Relaxed structures: Pm-3m TiIr3(100) on Fm-3m VN(100)

5 cells of TiIr3(100) on 9 of VN(100), with [02-1] along [011]; the film is strained by +1.3% and +1.3% in the plane and −1.1% along its normal. The learned potential PET-MAD placed the film on the substrate, for up to three pairs of terminations. DFT then relaxed up to 6 Å on each side of the interface, with the rest of the substrate held and the rest of the film rigid, and the same atoms of each slab alone.

The interface (45 Ir, 54 N, 15 Ti and 54 V atoms), relaxed in r2SCAN+rVV10:
168
Lattice="8.6962 0 0 0 8.6962 0 0 0 35.84" pbc="T T F"
N 0.005 0.003 6.994
N 2.903 0.003 6.994
N 5.802 0.003 6.994
N 0.005 2.902 6.994
N 2.903 2.902 6.994
N 5.802 2.902 6.994
N 0.005 5.801 6.994
N 2.903 5.801 6.994
N 5.802 5.801 6.994
V 1.45 1.45 7.242
V 4.349 1.45 7.242
V 7.247 1.45 7.242
V 1.45 4.349 7.242
V 4.349 4.349 7.242
V 7.247 4.349 7.242
V 1.45 7.248 7.242
V 4.349 7.248 7.242
V 7.247 7.248 7.242
V 0.002 2.895 9.043
V 2.901 2.895 9.043
V 5.8 2.895 9.043
V 0.002 5.794 9.043
V 2.901 5.794 9.043
V 5.8 5.794 9.043
V 0.002 8.693 9.043
V 2.901 8.693 9.043
V 5.8 8.693 9.043
N 1.453 1.447 9.155
N 4.352 1.447 9.155
N 7.251 1.447 9.155
N 1.453 4.346 9.155
N 4.352 4.346 9.155
N 7.251 4.346 9.155
N 1.453 7.245 9.155
N 4.352 7.245 9.155
N 7.251 7.245 9.155
N 0 0 11.19
N 2.899 0 11.19
N 5.798 0 11.19
V 1.449 1.449 11.19
V 4.348 1.449 11.19
V 7.247 1.449 11.19
N 0 2.899 11.19
N 2.899 2.899 11.19
N 5.798 2.899 11.19
V 1.449 4.348 11.19
V 4.348 4.348 11.19
V 7.247 4.348 11.19
N 0 5.798 11.19
N 2.899 5.798 11.19
N 5.798 5.798 11.19
V 1.449 7.247 11.19
V 4.348 7.247 11.19
V 7.247 7.247 11.19
V 3.156 5.791 13.132
V 2.921 0.035 13.178
V 5.786 0.207 13.162
N 7.39 1.435 13.188
V 5.805 2.677 13.16
V 0.194 2.915 13.198
V 2.69 2.884 13.189
N 4.362 4.215 13.197
N 7.248 4.354 13.182
N 1.458 4.481 13.182
V 5.628 5.793 13.208
V 8.694 5.998 13.175
N 1.582 7.205 13.185
N 7.137 7.258 13.224
N 4.395 7.359 13.24
V 0.026 8.492 13.207
N 1.413 1.356 13.275
N 4.248 1.49 13.271
V 7.21 1.428 15.131
V 1.442 4.289 15.13
V 1.373 7.292 15.128
N 5.764 0.045 15.248
N 2.908 2.905 15.242
N 5.815 2.881 15.186
V 4.462 4.385 15.199
V 7.293 4.399 15.221
N 0.021 5.822 15.204
N 2.876 5.783 15.187
N 8.666 0.018 15.287
N 8.694 2.897 15.263
N 5.801 5.809 15.273
V 4.308 7.238 15.301
V 7.158 7.27 15.293
N 2.857 8.687 15.317
V 4.287 1.441 15.401
V 1.443 1.463 15.408
V 6.062 3.059 17.11
V 3.083 5.466 17.101
V 8.438 6.099 17.122
V 2.901 2.796 17.22
V 5.403 8.482 17.185
V 8.564 0.138 17.294
V 0.197 2.955 17.264
N 4.501 4.214 17.292
N 7.384 4.491 17.336
V 2.669 8.514 17.313
N 7.272 1.588 17.361
N 1.526 4.364 17.385
N 4.163 7.041 17.383
N 1.304 7.209 17.382
N 7.017 7.427 17.392
N 1.467 1.404 17.458
N 4.448 1.493 17.533
V 5.78 5.773 17.685
Ir 4.067 0.518 19.413
Ir 7.508 2.119 19.355
Ir 2.213 4.031 19.376
Ir 0.671 7.42 19.367
Ti 1.448 1.371 19.53
Ti 4.788 3.114 19.476
Ti 8.297 4.756 19.54
Ti 3.259 6.651 19.575
Ti 6.747 8.207 19.56
Ir 5.777 5.683 19.845
Ir 8.421 0.475 21.307
Ir 5.788 1.343 21.32
Ir 3.156 2.235 21.312
Ir 0.553 3.078 21.306
Ir 6.675 3.841 21.318
Ir 3.943 4.785 21.331
Ir 1.43 5.707 21.34
Ir 7.619 6.593 21.334
Ir 4.89 7.523 21.348
Ir 2.318 8.328 21.321
Ir 5.784 5.69 23.231
Ir 4.04 0.504 23.27
Ti 1.434 1.348 23.302
Ir 7.529 2.198 23.267
Ti 4.908 3.084 23.294
Ir 2.282 3.95 23.269
Ti 8.392 4.813 23.292
Ti 3.171 6.57 23.292
Ir 0.581 7.445 23.272
Ti 6.663 8.311 23.294
Ir 8.39 0.478 25.142
Ir 5.784 1.348 25.143
Ir 3.172 2.217 25.142
Ir 0.566 3.087 25.143
Ir 6.651 3.956 25.142
Ir 4.044 4.826 25.143
Ir 1.433 5.696 25.142
Ir 7.523 6.566 25.143
Ir 4.912 7.435 25.142
Ir 2.305 8.305 25.143
Ir 4.043 0.477 27.073
Ti 1.436 1.351 27.062
Ir 7.522 2.216 27.073
Ti 4.915 3.09 27.062
Ir 2.304 3.955 27.073
Ti 8.393 4.829 27.062
Ir 5.782 5.694 27.073
Ti 3.175 6.569 27.062
Ir 0.565 7.434 27.073
Ti 6.654 8.308 27.062
Ir 8.397 0.478 28.848
Ir 5.785 1.346 28.848
Ir 3.179 2.218 28.848
Ir 0.567 3.085 28.848
Ir 6.657 3.957 28.848
Ir 4.045 4.824 28.848
Ir 1.44 5.696 28.848
Ir 7.524 6.563 28.848
Ir 4.918 7.435 28.848
Ir 2.306 8.303 28.848

The strained slab of Pm-3m TiIr3(100) alone (45 Ir and 15 Ti atoms), relaxed in r2SCAN+rVV10:
60
Lattice="8.6962 0 0 0 8.6962 0 0 0 22.4" pbc="T T F"
Ir 4.144 0.488 6.556
Ti 1.534 1.36 6.649
Ir 7.623 2.227 6.556
Ti 5.013 3.099 6.649
Ir 2.405 3.967 6.556
Ti 8.491 4.839 6.649
Ir 5.884 5.706 6.556
Ti 3.273 6.578 6.649
Ir 0.666 7.445 6.556
Ti 6.752 8.317 6.649
Ir 8.492 0.489 8.381
Ir 5.883 1.359 8.381
Ir 3.274 2.228 8.381
Ir 0.665 3.098 8.381
Ir 6.752 3.967 8.381
Ir 4.144 4.837 8.381
Ir 1.535 5.707 8.381
Ir 7.622 6.576 8.381
Ir 5.013 7.446 8.381
Ir 2.405 8.316 8.381
Ir 4.144 0.489 10.313
Ti 1.535 1.359 10.347
Ir 7.622 2.228 10.313
Ti 5.013 3.098 10.347
Ir 2.405 3.967 10.313
Ti 8.492 4.837 10.347
Ir 5.883 5.707 10.313
Ti 3.274 6.577 10.347
Ir 0.665 7.446 10.313
Ti 6.752 8.316 10.347
Ir 8.491 0.489 12.19
Ir 5.884 1.359 12.19
Ir 3.273 2.228 12.19
Ir 0.666 3.098 12.19
Ir 6.751 3.967 12.19
Ir 4.144 4.837 12.19
Ir 1.534 5.707 12.19
Ir 7.623 6.576 12.19
Ir 5.012 7.446 12.19
Ir 2.405 8.316 12.19
Ir 4.143 0.487 14.12
Ti 1.536 1.362 14.109
Ir 7.622 2.227 14.12
Ti 5.015 3.101 14.109
Ir 2.404 3.966 14.12
Ti 8.493 4.84 14.109
Ir 5.883 5.705 14.12
Ti 3.276 6.579 14.109
Ir 0.665 7.444 14.12
Ti 6.754 8.319 14.109
Ir 8.497 0.489 15.895
Ir 5.885 1.357 15.895
Ir 3.279 2.228 15.895
Ir 0.667 3.096 15.895
Ir 6.758 3.968 15.895
Ir 4.146 4.835 15.895
Ir 1.54 5.707 15.895
Ir 7.624 6.574 15.895
Ir 5.018 7.446 15.895
Ir 2.406 8.314 15.895

The interface (45 Ir, 54 N, 15 Ti and 54 V atoms), relaxed in r2SCAN+rVV10:
168
Lattice="8.6962 0 0 0 8.6962 0 0 0 35.84" pbc="T T F"
N 0.005 0.003 6.939
N 2.903 0.003 6.939
N 5.802 0.003 6.939
N 0.005 2.902 6.939
N 2.903 2.902 6.939
N 5.802 2.902 6.939
N 0.005 5.801 6.939
N 2.903 5.801 6.939
N 5.802 5.801 6.939
V 1.45 1.45 7.188
V 4.349 1.45 7.188
V 7.247 1.45 7.188
V 1.45 4.349 7.188
V 4.349 4.349 7.188
V 7.247 4.349 7.188
V 1.45 7.248 7.188
V 4.349 7.248 7.188
V 7.247 7.248 7.188
V 0.002 2.895 8.989
V 2.901 2.895 8.989
V 5.8 2.895 8.989
V 0.002 5.794 8.989
V 2.901 5.794 8.989
V 5.8 5.794 8.989
V 0.002 8.693 8.989
V 2.901 8.693 8.989
V 5.8 8.693 8.989
N 1.453 1.447 9.1
N 4.352 1.447 9.1
N 7.251 1.447 9.1
N 1.453 4.346 9.1
N 4.352 4.346 9.1
N 7.251 4.346 9.1
N 1.453 7.245 9.1
N 4.352 7.245 9.1
N 7.251 7.245 9.1
N 0 0 11.135
N 2.899 0 11.135
N 5.798 0 11.135
V 1.449 1.449 11.135
V 4.348 1.449 11.135
V 7.247 1.449 11.135
N 0 2.899 11.135
N 2.899 2.899 11.135
N 5.798 2.899 11.135
V 1.449 4.348 11.135
V 4.348 4.348 11.135
V 7.247 4.348 11.135
N 0 5.798 11.135
N 2.899 5.798 11.135
N 5.798 5.798 11.135
V 1.449 7.247 11.135
V 4.348 7.247 11.135
V 7.247 7.247 11.135
N 4.307 1.349 13.119
N 1.583 1.454 13.124
N 7.146 1.497 13.103
N 7.248 4.217 13.133
N 1.449 4.346 13.13
N 4.346 4.489 13.133
N 4.439 7.187 13.107
N 1.32 7.252 13.121
N 7.311 7.338 13.115
V 0 0.208 13.195
V 0.014 2.738 13.187
V 3.072 2.923 13.18
V 5.577 2.91 13.188
V 6.008 5.796 13.186
V 8.538 5.776 13.183
V 2.874 5.953 13.205
V 2.903 8.503 13.193
V 5.805 8.666 13.153
V 7.3 1.411 15.099
V 1.317 1.499 15.063
V 4.359 1.491 15.139
V 4.296 4.214 15.096
V 1.458 4.35 15.067
V 7.305 4.473 15.097
V 1.578 7.181 15.058
V 7.224 7.205 15.128
V 4.302 7.274 15.109
N 2.859 0.031 15.217
N 5.832 2.924 15.207
N 5.766 5.765 15.212
N 0.039 8.654 15.218
N 5.796 8.695 15.164
N 2.843 2.859 15.284
N 8.661 2.941 15.292
N 2.941 5.749 15.304
N 0.055 5.832 15.286
N 4.354 1.395 17.125
N 7.168 1.44 17.091
N 4.434 7.25 17.099
N 7.244 7.295 17.119
V 8.556 0.146 17.2
V 5.675 2.776 17.2
V 5.93 5.917 17.203
V 3.037 8.539 17.193
N 1.333 1.425 17.32
N 4.34 4.217 17.309
N 1.448 4.342 17.268
N 7.255 4.469 17.312
N 1.57 7.263 17.323
V 2.673 2.749 17.392
V 8.485 2.988 17.425
V 3.113 5.701 17.424
V 0.232 5.938 17.397
V 5.798 -0.001 17.539
Ir 1.456 4.344 19.31
Ir 0.632 1.692 19.394
Ir 4.08 3.499 19.372
Ir 7.528 5.192 19.375
Ir 2.279 6.997 19.397
Ir 6.663 2.606 19.55
Ir 4.946 6.083 19.55
Ir 3.185 0.858 19.575
Ir 8.423 7.832 19.579
Ir 5.806 8.691 19.734
Ir 7.643 0.912 21.33
Ir 2.325 2.676 21.29
Ti 8.449 3.489 21.338
Ir 5.803 4.344 21.321
Ti 3.159 5.201 21.336
Ir 0.588 6.012 21.292
Ir 3.965 7.779 21.33
Ti 4.892 1.813 21.396
Ti 6.716 6.873 21.399
Ti 1.458 8.695 21.383
Ir 3.197 0.872 23.243
Ir 6.674 2.607 23.247
Ir 4.935 6.081 23.247
Ir 8.412 7.816 23.243
Ir 5.805 8.692 23.205
Ir 0.597 1.75 23.257
Ir 4.065 3.479 23.255
Ir 1.456 4.344 23.253
Ir 7.544 5.209 23.254
Ir 2.316 6.939 23.257
Ti 4.933 1.738 25.087
Ti 8.411 3.477 25.087
Ti 3.194 5.216 25.087
Ti 6.672 6.955 25.087
Ti 1.454 8.695 25.087
Ir 7.544 0.865 25.151
Ir 2.327 2.604 25.151
Ir 5.805 4.343 25.151
Ir 0.587 6.083 25.151
Ir 4.066 7.822 25.151
Ir 3.197 0.865 27.059
Ir 0.59 1.734 27.061
Ir 6.676 2.604 27.059
Ir 4.069 3.473 27.061
Ir 1.458 4.343 27.059
Ir 7.547 5.212 27.061
Ir 4.936 6.082 27.059
Ir 2.33 6.951 27.061
Ir 8.415 7.822 27.059
Ir 5.808 8.691 27.061
Ti 1.459 0 28.824
Ti 4.937 1.739 28.824
Ti 8.416 3.478 28.824
Ti 3.198 5.217 28.824
Ti 6.676 6.957 28.824
Ir 7.548 0.863 28.928
Ir 2.33 2.602 28.928
Ir 5.809 4.341 28.928
Ir 0.591 6.08 28.928
Ir 4.07 7.819 28.928

The strained slab of Pm-3m TiIr3(100) alone (45 Ir and 15 Ti atoms), relaxed in r2SCAN+rVV10:
60
Lattice="8.6962 0 0 0 8.6962 0 0 0 22.4" pbc="T T F"
Ir 3.199 0.848 6.515
Ir 0.591 1.718 6.515
Ir 6.677 2.587 6.515
Ir 4.069 3.457 6.515
Ir 1.46 4.326 6.515
Ir 7.548 5.197 6.515
Ir 4.938 6.065 6.515
Ir 2.33 6.936 6.515
Ir 8.417 7.804 6.515
Ir 5.808 8.675 6.515
Ir 7.548 0.848 8.298
Ti 4.938 1.719 8.286
Ir 2.33 2.587 8.298
Ti 8.416 3.458 8.285
Ir 5.808 4.326 8.298
Ti 3.199 5.197 8.285
Ir 0.591 6.066 8.298
Ti 6.677 6.936 8.286
Ir 4.069 7.805 8.298
Ti 1.459 8.676 8.285
Ir 3.199 0.848 10.228
Ir 0.59 1.718 10.228
Ir 6.677 2.587 10.228
Ir 4.068 3.457 10.228
Ir 1.46 4.326 10.228
Ir 7.547 5.197 10.228
Ir 4.938 6.066 10.228
Ir 2.329 6.936 10.228
Ir 8.416 7.805 10.228
Ir 5.807 8.675 10.228
Ir 7.547 0.847 12.118
Ti 4.936 1.72 12.053
Ir 2.33 2.586 12.118
Ti 8.414 3.459 12.053
Ir 5.808 4.326 12.118
Ti 3.197 5.199 12.053
Ir 0.59 6.065 12.118
Ti 6.675 6.938 12.053
Ir 4.069 7.804 12.118
Ti 1.457 8.677 12.053
Ir 3.2 0.847 14.025
Ir 0.593 1.716 14.027
Ir 6.679 2.586 14.025
Ir 4.072 3.455 14.027
Ir 1.461 4.325 14.025
Ir 7.55 5.195 14.027
Ir 4.939 6.065 14.025
Ir 2.333 6.934 14.027
Ir 8.418 7.804 14.025
Ir 5.811 8.673 14.027
Ti 4.94 1.721 15.79
Ti 8.419 3.461 15.79
Ti 3.201 5.2 15.79
Ti 6.679 6.939 15.79
Ti 1.462 8.678 15.79
Ir 7.551 0.845 15.894
Ir 2.333 2.584 15.894
Ir 5.812 4.323 15.894
Ir 0.594 6.063 15.894
Ir 4.073 7.802 15.894
